Relaxed structures from a DFT study of CH3 adsorbed on Al/Ni-terminated NiAl(110)

They can include metastable forms and reference structures, such as a clean host or a free molecule. Learned potentials proposed many of the starting structures, and made any amorphous part.

A slab (Al32CH3Ni32), relaxed in rev-vdW-DF2 with the first 32 atoms held:
68
Lattice="9.9787 0 0 -3.3262 9.408 0 0 0 22.5" pbc="T T F"
Ni 0 0 6
Al 2.495 0 6
Ni 4.989 0 6
Al 7.484 0 6
Al -0.832 2.352 6
Ni 1.663 2.352 6
Al 4.158 2.352 6
Ni 6.652 2.352 6
Ni -1.663 4.704 6
Al 0.832 4.704 6
Ni 3.326 4.704 6
Al 5.821 4.704 6
Al -2.495 7.056 6
Ni 0 7.056 6
Al 2.495 7.056 6
Ni 4.989 7.056 6
Al 0.832 1.176 8.037
Ni 3.326 1.176 8.037
Al 5.821 1.176 8.037
Ni 8.316 1.176 8.037
Ni 0 3.528 8.037
Al 2.495 3.528 8.037
Ni 4.989 3.528 8.037
Al 7.484 3.528 8.037
Al -0.832 5.88 8.037
Ni 1.663 5.88 8.037
Al 4.158 5.88 8.037
Ni 6.653 5.88 8.037
Ni -1.663 8.232 8.037
Al 0.832 8.232 8.037
Ni 3.326 8.232 8.037
Al 5.821 8.232 8.037
Ni 1.681 2.329 10.042
Ni 6.656 2.351 10.021
Al 9.145 2.354 10.049
Ni -1.662 4.701 10.021
Al 0.838 4.692 10.043
Ni 3.331 4.69 10.031
Al 2.517 7.04 10.05
Ni 0.017 7.062 10.049
Ni 5.004 7.056 10.031
Ni -3.298 9.399 10.043
Al -0.817 9.398 10.046
Ni 1.663 9.39 10.049
Al 4.171 9.406 10.043
Al 4.157 2.33 10.093
Al 5.824 4.702 10.06
Al -2.474 7.065 10.092
Ni 8.301 1.168 11.975
Ni 0.003 3.544 11.975
Ni 5.006 3.532 11.989
Ni 1.672 5.854 11.965
Ni 6.654 5.863 11.989
Ni 3.354 8.232 11.966
Ni 3.283 1.124 12.059
Al 0.76 1.227 12.094
Al 5.841 1.183 12.12
Al -0.832 5.859 12.12
Al 0.901 8.183 12.133
Ni -1.629 8.291 12.059
Al 2.507 3.521 12.153
Al 7.49 3.524 12.161
Al 4.165 5.874 12.167
Al 5.832 8.223 12.153
C -0.293 9.029 13.741
H 3.092 0.673 14.1
H -1.267 8.624 14.097
H 0.478 8.48 14.323

A slab (Al32CH3Ni32), relaxed in rev-vdW-DF2 with the first 32 atoms held:
68
Lattice="9.9787 0 0 -3.3262 9.408 0 0 0 22.5" pbc="T T F"
Ni 0 0 6
Al 2.495 0 6
Ni 4.989 0 6
Al 7.484 0 6
Al -0.832 2.352 6
Ni 1.663 2.352 6
Al 4.158 2.352 6
Ni 6.652 2.352 6
Ni -1.663 4.704 6
Al 0.832 4.704 6
Ni 3.326 4.704 6
Al 5.821 4.704 6
Al -2.495 7.056 6
Ni 0 7.056 6
Al 2.495 7.056 6
Ni 4.989 7.056 6
Al 0.832 1.176 8.037
Ni 3.326 1.176 8.037
Al 5.821 1.176 8.037
Ni 8.316 1.176 8.037
Ni 0 3.528 8.037
Al 2.495 3.528 8.037
Ni 4.989 3.528 8.037
Al 7.484 3.528 8.037
Al -0.832 5.88 8.037
Ni 1.663 5.88 8.037
Al 4.158 5.88 8.037
Ni 6.653 5.88 8.037
Ni -1.663 8.232 8.037
Al 0.832 8.232 8.037
Ni 3.326 8.232 8.037
Al 5.821 8.232 8.037
Al 7.486 0.019 10.038
Ni 9.97 0.003 10.027
Ni 1.654 2.364 10.026
Al 4.148 2.362 10.05
Ni 6.641 2.361 10.021
Al 5.806 4.706 10.048
Ni 8.298 4.689 10.011
Ni 4.979 7.065 10.018
Al 7.471 7.054 10.038
Al 2.485 0.015 10.055
Al 9.142 2.353 10.055
Al 0.826 4.729 10.097
Ni 3.297 4.726 10.057
Ni -0.004 7.084 10.067
Al 2.475 7.061 10.077
Ni 1.656 9.396 10.073
Ni -1.692 8.231 11.948
Ni 3.389 8.293 11.944
Ni 3.316 1.192 11.977
Ni 8.309 1.185 11.984
Ni -0.036 3.507 11.985
Ni 4.969 3.533 11.978
Ni 6.641 5.881 11.969
Al 5.813 1.207 12.148
Al -0.888 5.855 12.085
Ni 1.668 5.917 12.096
Al 4.192 5.883 12.105
Al 0.824 1.177 12.168
Al 2.47 3.529 12.152
Al 7.462 3.527 12.166
Al 5.827 8.239 12.166
Al 0.787 8.259 12.227
C 1.453 7.231 13.936
H 1.687 6.144 14.076
H 2.299 7.78 14.376
H 0.551 7.403 14.549

A slab (Al32CH3Ni32), relaxed in rev-vdW-DF2 with the first 32 atoms held:
68
Lattice="9.9787 0 0 -3.3262 9.408 0 0 0 22.5" pbc="T T F"
Ni 0 0 6
Al 2.495 0 6
Ni 4.989 0 6
Al 7.484 0 6
Al -0.832 2.352 6
Ni 1.663 2.352 6
Al 4.158 2.352 6
Ni 6.652 2.352 6
Ni -1.663 4.704 6
Al 0.832 4.704 6
Ni 3.326 4.704 6
Al 5.821 4.704 6
Al -2.495 7.056 6
Ni 0 7.056 6
Al 2.495 7.056 6
Ni 4.989 7.056 6
Al 0.832 1.176 8.037
Ni 3.326 1.176 8.037
Al 5.821 1.176 8.037
Ni 8.316 1.176 8.037
Ni 0 3.528 8.037
Al 2.495 3.528 8.037
Ni 4.989 3.528 8.037
Al 7.484 3.528 8.037
Al -0.832 5.88 8.037
Ni 1.663 5.88 8.037
Al 4.158 5.88 8.037
Ni 6.653 5.88 8.037
Ni -1.663 8.232 8.037
Al 0.832 8.232 8.037
Ni 3.326 8.232 8.037
Al 5.821 8.232 8.037
Ni 1.679 2.359 10.048
Ni 6.666 2.353 10.031
Ni -1.635 4.696 10.043
Al 0.845 4.694 10.046
Ni 3.325 4.686 10.049
Al 5.834 4.703 10.043
Ni 0.017 7.032 10.043
Ni 4.992 7.056 10.021
Al 7.481 7.058 10.049
Ni -3.325 9.406 10.021
Al -0.826 9.396 10.043
Ni 1.667 9.395 10.031
Al 4.18 2.337 10.05
Al -0.812 2.361 10.092
Al 2.493 7.034 10.092
Al 4.16 9.406 10.06
Ni 3.334 1.151 11.966
Ni 8.316 1.161 11.989
Ni 5.016 3.529 11.966
Ni 6.637 5.873 11.975
Ni -1.661 8.249 11.975
Ni 3.341 8.236 11.989
Al 0.83 1.156 12.121
Al 2.564 3.479 12.133
Ni 0.034 3.588 12.059
Ni 1.619 5.827 12.059
Al -0.905 5.932 12.095
Al 4.176 5.888 12.121
Al 5.827 1.171 12.167
Al 7.494 3.52 12.153
Al 0.843 8.225 12.153
Al 5.825 8.229 12.161
C 1.366 4.326 13.739
H 0.394 3.919 14.098
H 1.425 5.378 14.101
H 2.14 3.779 14.317

A slab (Al32CH3Ni32), relaxed in rev-vdW-DF2 with the first 32 atoms held:
68
Lattice="9.9787 0 0 -3.3262 9.408 0 0 0 22.5" pbc="T T F"
Ni 0 0 6
Al 2.495 0 6
Ni 4.989 0 6
Al 7.484 0 6
Al -0.832 2.352 6
Ni 1.663 2.352 6
Al 4.158 2.352 6
Ni 6.652 2.352 6
Ni -1.663 4.704 6
Al 0.832 4.704 6
Ni 3.326 4.704 6
Al 5.821 4.704 6
Al -2.495 7.056 6
Ni 0 7.056 6
Al 2.495 7.056 6
Ni 4.989 7.056 6
Al 0.832 1.176 8.037
Ni 3.326 1.176 8.037
Al 5.821 1.176 8.037
Ni 8.316 1.176 8.037
Ni 0 3.528 8.037
Al 2.495 3.528 8.037
Ni 4.989 3.528 8.037
Al 7.484 3.528 8.037
Al -0.832 5.88 8.037
Ni 1.663 5.88 8.037
Al 4.158 5.88 8.037
Ni 6.653 5.88 8.037
Ni -1.663 8.232 8.037
Al 0.832 8.232 8.037
Ni 3.326 8.232 8.037
Al 5.821 8.232 8.037
Al 2.494 0.006 10.041
Ni 4.981 0.002 10.017
Al -0.825 2.353 10.041
Ni 1.668 2.358 10.018
Ni 6.649 2.36 10.017
Ni -1.658 4.696 10.018
Ni 3.321 4.696 10.018
Al 5.815 4.703 10.041
Al 2.497 7.05 10.042
Ni 0.009 7.055 10.018
Al 7.482 0.001 10.073
Al 4.16 2.35 10.052
Al 0.83 4.705 10.052
Al -2.493 7.054 10.073
Ni 5.009 7.083 10.098
Ni 6.635 9.382 10.093
Ni 3.333 1.175 11.972
Ni 8.328 1.217 11.953
Ni -0.001 3.532 11.973
Ni 4.992 3.521 11.972
Ni 6.642 5.837 11.954
Ni 1.658 5.879 11.973
Ni 3.291 8.206 11.955
Ni -1.626 8.255 11.952
Al 0.849 1.197 12.134
Al 5.829 1.171 12.146
Al -0.837 5.884 12.146
Al 4.142 5.854 12.133
Al 2.495 3.527 12.16
Al 7.485 3.527 12.162
Al 0.832 8.231 12.162
Al 5.825 8.234 12.453
C 5.775 8.194 14.473
H 6.291 7.297 14.849
H 4.733 8.183 14.828
H 6.274 9.086 14.883

A slab (Al32CH3Ni32), relaxed in rev-vdW-DF2 with the first 32 atoms held:
68
Lattice="9.9787 0 0 -3.3262 9.408 0 0 0 22.5" pbc="T T F"
Ni 0 0 6
Al 2.495 0 6
Ni 4.989 0 6
Al 7.484 0 6
Al -0.832 2.352 6
Ni 1.663 2.352 6
Al 4.158 2.352 6
Ni 6.652 2.352 6
Ni -1.663 4.704 6
Al 0.832 4.704 6
Ni 3.326 4.704 6
Al 5.821 4.704 6
Al -2.495 7.056 6
Ni 0 7.056 6
Al 2.495 7.056 6
Ni 4.989 7.056 6
Al 0.832 1.176 8.037
Ni 3.326 1.176 8.037
Al 5.821 1.176 8.037
Ni 8.316 1.176 8.037
Ni 0 3.528 8.037
Al 2.495 3.528 8.037
Ni 4.989 3.528 8.037
Al 7.484 3.528 8.037
Al -0.832 5.88 8.037
Ni 1.663 5.88 8.037
Al 4.158 5.88 8.037
Ni 6.653 5.88 8.037
Ni -1.663 8.232 8.037
Al 0.832 8.232 8.037
Ni 3.326 8.232 8.037
Al 5.821 8.232 8.037
Al 9.134 2.348 10.04
Ni 1.652 2.374 10.041
Ni 6.646 2.36 10.019
Ni -1.663 4.705 10.03
Al 0.829 4.719 10.049
Al 5.829 4.723 10.033
Ni -0.008 7.064 10.027
Ni 4.976 7.06 10.029
Ni 6.638 9.388 10.016
Al 2.491 0.022 10.098
Ni 4.951 0.026 10.079
Al 4.141 2.355 10.077
Ni 3.331 4.701 10.053
Al 2.485 7.066 10.059
Al 7.479 7.053 10.052
Al 4.141 9.407 10.054
Ni -0.006 3.528 11.942
Ni 5.053 3.585 11.936
Ni 8.316 1.171 11.976
Ni 1.663 5.871 11.987
Ni 6.651 5.88 11.982
Ni -1.697 8.201 11.979
Ni 3.312 8.231 11.988
Al 0.797 1.155 12.081
Ni 3.332 1.239 12.117
Al 5.856 1.187 12.123
Al 2.482 3.52 12.187
Al 7.501 3.529 12.165
Al -0.831 5.875 12.167
Al 4.154 5.888 12.173
Al 0.811 8.223 12.154
Al 5.804 8.225 12.174
C 2.822 2.144 13.969
H 2.905 3.193 14.334
H 3.696 1.649 14.421
H 1.907 1.745 14.43
